Relaxed crystal structures

LaRhIn2 (Cmcm), relaxed in PBE:
{"group": "Cmcm", "cell": {"a": 4.574, "b": 10.258, "c": 8.061}, "sites": [["La", "4c", 0, 0.062, 0.25], ["Rh", "4c", 0, 0.7961, 0.25], ["In", "8f", 0, 0.3509, 0.0499]]}

LaIrIn2 (Cmcm), relaxed in PBE:
{"group": "Cmcm", "cell": {"a": 4.435, "b": 10.348, "c": 8.291}, "sites": [["La", "4c", 0, 0.0654, 0.25], ["Ir", "4c", 0, 0.7822, 0.25], ["In", "8f", 0, 0.3516, 0.0509]]}

LaPtIn2 (Cmcm), relaxed in PBE:
{"group": "Cmcm", "cell": {"a": 4.619, "b": 10.878, "c": 7.701}, "sites": [["La", "4c", 0, 0.0745, 0.25], ["Pt", "4c", 0, 0.7888, 0.25], ["In", "8f", 0, 0.3598, 0.0515]]}

LaMg2Pd (Cmcm), relaxed in PBE:
{"group": "Cmcm", "cell": {"a": 4.349, "b": 10.525, "c": 8.385}, "sites": [["La", "4c", 0, 0.0609, 0.25], ["Pd", "4c", 0, 0.7765, 0.25], ["Mg", "8f", 0, 0.3472, 0.0541]]}

LaRhSn2 (Cmcm), relaxed in PBE:
{"group": "Cmcm", "cell": {"a": 4.522, "b": 11.393, "c": 7.457}, "sites": [["La", "4c", 0, 0.0686, 0.25], ["Rh", "4c", 0, 0.8005, 0.25], ["Sn", "8f", 0, 0.3523, 0.0451]]}

LaRuSn2 (Cmcm), relaxed in PBE:
{"group": "Cmcm", "cell": {"a": 4.424, "b": 11.179, "c": 7.713}, "sites": [["La", "4c", 0, 0.0684, 0.25], ["Ru", "4c", 0, 0.7877, 0.25], ["Sn", "8f", 0, 0.3517, 0.0498]]}

LaPd2Ga (Cmcm), relaxed in PBE:
{"group": "Cmcm", "cell": {"a": 4.18, "b": 10.771, "c": 7.183}, "sites": [["La", "4c", 0, 0.0715, 0.25], ["Ga", "4c", 0, 0.7857, 0.25], ["Pd", "8f", 0, 0.3554, 0.0523]]}

LaPt2Ga (Cmcm), relaxed in PBE:
{"group": "Cmcm", "cell": {"a": 4.153, "b": 10.756, "c": 7.173}, "sites": [["La", "4c", 0, 0.0648, 0.25], ["Ga", "4c", 0, 0.7779, 0.25], ["Pt", "8f", 0, 0.3606, 0.0529]]}

LaRh2Sn (Cmcm), relaxed in PBE:
{"group": "Cmcm", "cell": {"a": 4.491, "b": 11.53, "c": 6.48}, "sites": [["La", "4c", 0, 0.0788, 0.25], ["Sn", "4c", 0, 0.7912, 0.25], ["Rh", "8f", 0, 0.383, 0.0431]]}

LaPd2Zn (Cmcm), relaxed in PBE:
{"group": "Cmcm", "cell": {"a": 4.247, "b": 10.693, "c": 7.041}, "sites": [["La", "4c", 0, 0.0805, 0.25], ["Zn", "4c", 0, 0.7923, 0.25], ["Pd", "8f", 0, 0.3623, 0.0507]]}

LaPd2Cu (Cmcm), relaxed in PBE:
{"group": "Cmcm", "cell": {"a": 4.208, "b": 10.29, "c": 7.131}, "sites": [["La", "4c", 0, 0.0746, 0.25], ["Cu", "4c", 0, 0.7886, 0.25], ["Pd", "8f", 0, 0.3589, 0.0507]]}

LaPtAg2 (Cmcm), relaxed in PBE:
{"group": "Cmcm", "cell": {"a": 4.455, "b": 10.03, "c": 7.96}, "sites": [["La", "4c", 0, 0.074, 0.25], ["Pt", "4c", 0, 0.7821, 0.25], ["Ag", "8f", 0, 0.3638, 0.0551]]}

LaAu2Ga (Cmcm), relaxed in PBE:
{"group": "Cmcm", "cell": {"a": 4.465, "b": 10.784, "c": 7.256}, "sites": [["La", "4c", 0, 0.0695, 0.25], ["Ga", "4c", 0, 0.7792, 0.25], ["Au", "8f", 0, 0.3662, 0.0528]]}

LaAu2Ge (Cmcm), relaxed in PBE:
{"group": "Cmcm", "cell": {"a": 4.431, "b": 10.935, "c": 7.3}, "sites": [["La", "4c", 0, 0.0728, 0.25], ["Ge", "4c", 0, 0.7821, 0.25], ["Au", "8f", 0, 0.3719, 0.0537]]}

LaAu2Al (Cmcm), relaxed in PBE:
{"group": "Cmcm", "cell": {"a": 4.39, "b": 11.059, "c": 7.189}, "sites": [["La", "4c", 0, 0.0655, 0.25], ["Al", "4c", 0, 0.7792, 0.25], ["Au", "8f", 0, 0.3596, 0.0516]]}
